Relaxed crystal structures

CaReN3 (C2/c), relaxed in r2SCAN:
{"group": "C2/c", "cell": {"a": 10.899, "b": 9.773, "c": 6.191, "beta": 110.19}, "sites": [["Ca", "4e", 0, 0.0864, 0.25], ["Ca", "4e", 0, 0.6994, 0.25], ["Re", "8f", 0.2095, 0.4109, 0.2348], ["N", "8f", 0.1193, 0.1088, 0.6608], ["N", "8f", 0.1359, 0.2524, 0.1655], ["N", "8f", 0.1494, 0.4958, 0.4545]]}

CaReN3 (R3c), relaxed in r2SCAN:
{"group": "R3c", "cell": {"a": 5.541, "c": 13.719}, "sites": [["Ca", "6a", 0, 0, 0.28], ["Re", "6a", 0, 0, 0.032], ["N", "18b", 0.4349, -0.0026, 0.2546]]}

PaSiN3 (R-3c), relaxed in r2SCAN:
{"group": "R-3c", "cell": {"a": 5.249, "c": 12.698}, "sites": [["Pa", "6a", 0, 0, 0.25], ["Si", "6b", 0, 0, 0], ["N", "18e", 0.4305, 0, 0.25]]}

ScWN3 (Pna21), relaxed in r2SCAN:
{"group": "Pna2_1", "cell": {"a": 5.552, "b": 5.204, "c": 7.63}, "sites": [["Sc", "4a", 0.0728, 0.9833, 0.266], ["W", "4a", 0.5294, 0.0167, 0.0384], ["N", "4a", 0.4592, 0.1226, 0.2701], ["N", "4a", 0.2994, 0.6911, 0.0838], ["N", "4a", 0.3162, 0.6833, 0.4557]]}
